Relaxed structures from a DFT study of an adlayer of N(CH3)3 on Mo(110)

They can include metastable forms and reference structures, such as a clean host or a free molecule. Learned potentials proposed many of the starting structures, and made any amorphous part.

A slab (C12H36Mo64N4), relaxed in rev-vdW-DF2 with the first 32 atoms held:
116
Lattice="10.9074 0 0 -3.6358 10.2836 0 0 0 25" pbc="T T F"
Mo 0 0 6
Mo 2.727 0 6
Mo 5.454 0 6
Mo 8.181 0 6
Mo -0.909 2.571 6
Mo 1.818 2.571 6
Mo 4.545 2.571 6
Mo 7.272 2.571 6
Mo -1.818 5.142 6
Mo 0.909 5.142 6
Mo 3.636 5.142 6
Mo 6.363 5.142 6
Mo -2.727 7.713 6
Mo 0 7.713 6
Mo 2.727 7.713 6
Mo 5.454 7.713 6
Mo 0.909 1.285 8.226
Mo 3.636 1.285 8.226
Mo 6.363 1.285 8.226
Mo 9.089 1.285 8.226
Mo 0 3.856 8.226
Mo 2.727 3.856 8.226
Mo 5.454 3.856 8.226
Mo 8.181 3.856 8.226
Mo -0.909 6.427 8.226
Mo 1.818 6.427 8.226
Mo 4.545 6.427 8.226
Mo 7.272 6.427 8.226
Mo -1.818 8.998 8.226
Mo 0.909 8.998 8.226
Mo 3.636 8.998 8.226
Mo 6.363 8.998 8.226
Mo 2.705 0.013 10.473
Mo 8.158 0.013 10.473
Mo -0.889 2.554 10.466
Mo 1.823 2.573 10.452
Mo 4.565 2.554 10.466
Mo 7.277 2.573 10.452
Mo 3.63 5.14 10.452
Mo 9.084 5.139 10.452
Mo 0.888 5.159 10.466
Mo 6.342 5.159 10.466
Mo -2.705 7.699 10.474
Mo -0.001 7.714 10.462
Mo 2.749 7.699 10.474
Mo 5.453 7.714 10.462
Mo -3.635 10.282 10.462
Mo 1.818 10.282 10.462
Mo -0.002 3.856 12.538
Mo 5.452 3.855 12.537
Mo 3.615 1.288 12.566
Mo 9.069 1.288 12.565
Mo 2.726 3.855 12.574
Mo 8.18 3.855 12.574
Mo 1.837 6.424 12.566
Mo 7.29 6.425 12.566
Mo -1.819 8.998 12.582
Mo 0.909 8.998 12.571
Mo 3.635 8.998 12.582
Mo 6.363 8.998 12.572
Mo 0.919 1.284 12.76
Mo 6.372 1.284 12.761
Mo -0.918 6.427 12.761
Mo 4.535 6.427 12.761
H 9.708 2.232 15.15
H 4.253 2.227 15.151
H 1.193 5.497 15.18
H 6.647 5.494 15.179
H 4.3 0.456 15.31
H 9.753 0.462 15.31
N 0.718 1.392 15.277
N 6.172 1.388 15.277
N -0.731 6.327 15.276
N 4.723 6.324 15.275
H 1.135 7.27 15.327
H 6.589 7.266 15.326
H 0.94 3.48 15.352
H 6.39 3.477 15.356
H -0.924 4.237 15.376
H 4.528 4.234 15.369
H -2.396 7.579 15.547
H 3.058 7.577 15.547
H -0.819 8.398 15.483
H 4.636 8.395 15.487
H -2.84 9.604 15.492
H 2.615 9.601 15.49
H 2.374 0.136 15.582
H 7.829 0.134 15.58
H 2.433 2.571 15.6
H 7.885 2.569 15.598
H 3.017 5.127 15.561
H 8.472 5.129 15.563
C 4.757 1.393 15.662
C 10.211 1.398 15.662
C 0.679 6.332 15.678
C 6.133 6.328 15.677
C 1.364 2.591 15.832
C 6.817 2.587 15.833
C -1.375 5.127 15.829
C 4.079 5.123 15.826
C 1.324 0.2 15.881
C 6.779 0.197 15.879
C -1.351 7.518 15.865
C 4.103 7.514 15.867
H 4.64 1.483 16.765
H 10.094 1.49 16.764
H 0.782 6.25 16.783
H 6.236 6.246 16.782
H 1.217 2.642 16.933
H 6.671 2.636 16.934
H -1.259 5.094 16.934
H 4.196 5.086 16.93
H 1.244 0.234 16.989
H 6.698 0.229 16.988
H -1.29 7.488 16.975
H 4.163 7.482 16.977

A slab (C12H36Mo64N4), relaxed in rev-vdW-DF2 with the first 32 atoms held:
116
Lattice="10.9074 0 0 -3.6358 10.2836 0 0 0 25" pbc="T T F"
Mo 0 0 6
Mo 2.727 0 6
Mo 5.454 0 6
Mo 8.181 0 6
Mo -0.909 2.571 6
Mo 1.818 2.571 6
Mo 4.545 2.571 6
Mo 7.272 2.571 6
Mo -1.818 5.142 6
Mo 0.909 5.142 6
Mo 3.636 5.142 6
Mo 6.363 5.142 6
Mo -2.727 7.713 6
Mo 0 7.713 6
Mo 2.727 7.713 6
Mo 5.454 7.713 6
Mo 0.909 1.285 8.226
Mo 3.636 1.285 8.226
Mo 6.363 1.285 8.226
Mo 9.089 1.285 8.226
Mo 0 3.856 8.226
Mo 2.727 3.856 8.226
Mo 5.454 3.856 8.226
Mo 8.181 3.856 8.226
Mo -0.909 6.427 8.226
Mo 1.818 6.427 8.226
Mo 4.545 6.427 8.226
Mo 7.272 6.427 8.226
Mo -1.818 8.998 8.226
Mo 0.909 8.998 8.226
Mo 3.636 8.998 8.226
Mo 6.363 8.998 8.226
Mo 2.706 0.013 10.474
Mo 8.158 0.013 10.473
Mo -0.888 2.554 10.466
Mo 1.823 2.574 10.451
Mo 4.565 2.554 10.466
Mo 7.277 2.573 10.454
Mo 3.63 5.14 10.451
Mo 9.084 5.14 10.453
Mo 0.888 5.16 10.467
Mo 6.342 5.16 10.466
Mo -2.704 7.7 10.473
Mo -0.001 7.715 10.462
Mo 2.748 7.7 10.474
Mo 5.453 7.714 10.463
Mo -3.635 10.282 10.463
Mo 1.819 10.282 10.462
Mo 0.003 3.852 12.538
Mo 5.451 3.863 12.538
Mo 3.617 1.289 12.564
Mo 9.068 1.29 12.568
Mo 2.727 3.857 12.575
Mo 8.181 3.857 12.573
Mo 1.837 6.426 12.564
Mo 7.293 6.425 12.567
Mo -1.815 8.995 12.582
Mo 0.909 8.999 12.576
Mo 3.633 9.004 12.582
Mo 6.363 8.999 12.567
Mo 0.914 1.284 12.759
Mo 6.376 1.286 12.764
Mo -0.921 6.428 12.764
Mo 4.542 6.429 12.759
H 4.263 2.307 15.14
H 9.698 2.168 15.178
H 1.188 5.434 15.154
H 6.66 5.573 15.197
H 9.765 0.395 15.31
H 4.284 0.537 15.32
N 0.72 1.349 15.275
N 6.169 1.441 15.282
H 6.425 3.528 15.307
H -0.96 4.198 15.327
N -0.724 6.287 15.28
N 4.724 6.38 15.275
H 1.154 7.203 15.332
H 6.58 7.346 15.321
H 0.898 3.439 15.406
H 4.567 4.291 15.432
H 4.613 8.453 15.434
H -2.814 9.56 15.449
H 2.392 0.105 15.542
H 3.046 7.62 15.515
H -0.789 8.355 15.529
H 2.586 9.657 15.545
H 7.81 0.176 15.616
H 2.417 2.557 15.587
H 7.897 2.599 15.596
H 8.46 5.116 15.576
H 3.035 5.158 15.568
H -2.374 7.547 15.591
C 10.216 1.332 15.671
C 4.753 1.472 15.662
C 0.688 6.266 15.671
C 6.133 6.407 15.682
C 1.354 2.546 15.847
C 6.826 2.643 15.816
C -1.38 5.085 15.816
C 4.091 7.576 15.837
C 1.344 0.154 15.851
C 6.76 0.256 15.912
C 4.092 5.183 15.85
C -1.326 7.473 15.897
H 10.108 1.405 16.776
H 4.634 1.576 16.763
H 0.799 6.164 16.773
H 6.232 6.34 16.788
H 6.668 2.724 16.913
H -1.241 5.019 16.917
H 4.152 7.573 16.947
H 1.272 0.165 16.961
H 6.681 0.316 17.019
H 1.235 2.563 16.952
H 4.19 5.184 16.958
H -1.255 7.421 17.006

A slab (C12H36Mo64N4), relaxed in rev-vdW-DF2 with the first 32 atoms held:
116
Lattice="10.9074 0 0 -3.6358 10.2836 0 0 0 25" pbc="T T F"
Mo 0 0 6
Mo 2.727 0 6
Mo 5.454 0 6
Mo 8.181 0 6
Mo -0.909 2.571 6
Mo 1.818 2.571 6
Mo 4.545 2.571 6
Mo 7.272 2.571 6
Mo -1.818 5.142 6
Mo 0.909 5.142 6
Mo 3.636 5.142 6
Mo 6.363 5.142 6
Mo -2.727 7.713 6
Mo 0 7.713 6
Mo 2.727 7.713 6
Mo 5.454 7.713 6
Mo 0.909 1.285 8.226
Mo 3.636 1.285 8.226
Mo 6.363 1.285 8.226
Mo 9.089 1.285 8.226
Mo 0 3.856 8.226
Mo 2.727 3.856 8.226
Mo 5.454 3.856 8.226
Mo 8.181 3.856 8.226
Mo -0.909 6.427 8.226
Mo 1.818 6.427 8.226
Mo 4.545 6.427 8.226
Mo 7.272 6.427 8.226
Mo -1.818 8.998 8.226
Mo 0.909 8.998 8.226
Mo 3.636 8.998 8.226
Mo 6.363 8.998 8.226
Mo 2.729 0.003 10.46
Mo 8.182 0.003 10.458
Mo 1.796 2.585 10.47
Mo 4.544 2.568 10.456
Mo 7.251 2.585 10.47
Mo 9.998 2.568 10.456
Mo -1.796 5.126 10.47
Mo 0.911 5.145 10.46
Mo 3.658 5.125 10.469
Mo 6.364 5.145 10.458
Mo -0.022 7.726 10.47
Mo 2.726 7.71 10.456
Mo 5.433 7.727 10.47
Mo 8.18 7.71 10.456
Mo -3.614 10.268 10.47
Mo 1.84 10.267 10.469
Mo 0.901 1.295 12.565
Mo 3.639 1.29 12.572
Mo 6.36 1.288 12.563
Mo 9.09 1.289 12.576
Mo 2.718 3.86 12.56
Mo 8.172 3.859 12.557
Mo -0.916 6.437 12.565
Mo 1.821 6.432 12.573
Mo 4.542 6.43 12.563
Mo 7.272 6.431 12.576
Mo 0.902 9.002 12.56
Mo 6.355 9 12.557
Mo 0.013 3.846 12.762
Mo 5.46 3.845 12.762
Mo -1.805 8.988 12.761
Mo 3.642 8.987 12.761
H 0.146 0.204 15.183
H 5.642 0.167 15.24
H -1.68 5.342 15.181
H 3.813 5.303 15.232
H 1.768 0.933 15.25
H 7.28 0.855 15.329
H 3.534 2.87 15.29
H 9.016 2.882 15.294
N 5.36 3.902 15.285
N -0.1 3.975 15.288
H 5.449 5.993 15.34
H -0.058 6.072 15.26
H 1.722 8.02 15.298
H 7.206 8.026 15.302
N 3.551 9.048 15.283
N -1.91 9.12 15.287
H 7.328 4.587 15.511
H 1.861 4.691 15.488
H 5.521 9.728 15.5
H 0.052 9.834 15.476
H 4.951 1.86 15.568
H 7.124 2.82 15.592
H 3.139 7.007 15.574
H 5.314 7.961 15.579
C 1.135 0.126 15.655
C 6.629 0.051 15.704
H -0.452 1.94 15.682
H 1.672 2.929 15.677
C 4.796 5.186 15.706
C -0.692 5.263 15.658
H -2.26 7.087 15.691
H -0.139 8.073 15.672
C 4.501 2.827 15.803
C -0.941 2.902 15.84
C -2.75 8.049 15.845
C 2.691 7.976 15.807
C 6.689 3.777 15.891
C 1.226 3.9 15.91
C 4.883 8.919 15.882
C -0.582 9.045 15.904
H 6.549 0.109 16.813
H 1.051 0.226 16.76
H 4.705 5.24 16.814
H -0.783 5.358 16.763
H 4.366 2.924 16.902
H 9.792 3.058 16.927
H 2.562 8.077 16.907
H 7.985 8.21 16.931
H 6.625 3.833 16.999
H 1.153 4.02 17.013
H 4.825 8.975 16.991
H -0.651 9.17 17.006

A slab (C12H36Mo64N4), relaxed in rev-vdW-DF2 with the first 32 atoms held:
116
Lattice="10.9074 0 0 -3.6358 10.2836 0 0 0 25" pbc="T T F"
Mo 0 0 6
Mo 2.727 0 6
Mo 5.454 0 6
Mo 8.181 0 6
Mo -0.909 2.571 6
Mo 1.818 2.571 6
Mo 4.545 2.571 6
Mo 7.272 2.571 6
Mo -1.818 5.142 6
Mo 0.909 5.142 6
Mo 3.636 5.142 6
Mo 6.363 5.142 6
Mo -2.727 7.713 6
Mo 0 7.713 6
Mo 2.727 7.713 6
Mo 5.454 7.713 6
Mo 0.909 1.285 8.226
Mo 3.636 1.285 8.226
Mo 6.363 1.285 8.226
Mo 9.089 1.285 8.226
Mo 0 3.856 8.226
Mo 2.727 3.856 8.226
Mo 5.454 3.856 8.226
Mo 8.181 3.856 8.226
Mo -0.909 6.427 8.226
Mo 1.818 6.427 8.226
Mo 4.545 6.427 8.226
Mo 7.272 6.427 8.226
Mo -1.818 8.998 8.226
Mo 0.909 8.998 8.226
Mo 3.636 8.998 8.226
Mo 6.363 8.998 8.226
Mo 2.728 0.003 10.459
Mo 8.182 0.003 10.46
Mo 1.797 2.585 10.47
Mo 4.544 2.568 10.456
Mo 7.25 2.585 10.47
Mo 9.998 2.568 10.456
Mo -1.796 5.126 10.469
Mo 0.911 5.145 10.459
Mo 3.657 5.126 10.47
Mo 6.364 5.145 10.46
Mo -0.021 7.727 10.47
Mo 2.726 7.71 10.456
Mo 5.432 7.727 10.47
Mo 8.18 7.71 10.456
Mo -3.614 10.268 10.469
Mo 1.839 10.268 10.47
Mo 0.904 1.291 12.564
Mo 3.637 1.29 12.575
Mo 6.356 1.295 12.565
Mo 9.093 1.29 12.573
Mo 2.719 3.859 12.558
Mo 8.173 3.86 12.56
Mo -0.913 6.433 12.564
Mo 1.819 6.432 12.575
Mo 4.538 6.436 12.565
Mo 7.275 6.432 12.573
Mo 0.901 9.001 12.558
Mo 6.355 9.002 12.559
Mo 0.01 3.845 12.761
Mo 5.466 3.846 12.761
Mo -1.808 8.987 12.761
Mo 3.648 8.988 12.761
H 0.173 0.194 15.204
H 5.607 0.21 15.184
H -1.645 5.335 15.204
H 3.789 5.352 15.184
H 1.809 0.889 15.296
H 7.236 0.924 15.262
H 3.555 2.896 15.295
H 8.996 2.89 15.293
N -0.094 3.938 15.286
N 5.357 3.971 15.286
H -0.009 6.031 15.296
H 5.418 6.066 15.262
H 1.737 8.037 15.294
H 7.178 8.032 15.292
N -1.912 9.08 15.285
N 3.539 9.113 15.286
H 1.876 4.623 15.498
H 7.323 4.672 15.486
H 0.058 9.765 15.498
H 5.505 9.813 15.487
H -0.491 1.901 15.628
H 1.667 2.86 15.632
H -2.309 7.043 15.627
H -0.151 8.001 15.631
C 1.158 0.088 15.68
C 6.594 0.121 15.66
H 4.986 1.937 15.674
H 7.122 2.911 15.666
C -0.66 5.23 15.68
C 4.776 5.263 15.659
H 3.168 7.079 15.674
H 5.304 8.052 15.666
C -0.953 2.871 15.823
C 4.507 2.904 15.837
C -2.771 8.013 15.822
C 2.689 8.045 15.837
C 1.233 3.827 15.899
C 6.683 3.883 15.906
C -0.585 8.968 15.898
C 4.865 9.024 15.906
H 1.068 0.165 16.786
H 6.506 0.216 16.765
H -0.75 5.307 16.787
H 4.688 5.358 16.765
H 9.801 3.002 16.916
H 4.338 3.057 16.925
H 7.984 8.143 16.915
H 2.519 8.199 16.925
H 1.166 3.916 17.005
H 6.612 3.999 17.009
H -0.652 9.056 17.005
H 4.793 9.139 17.009
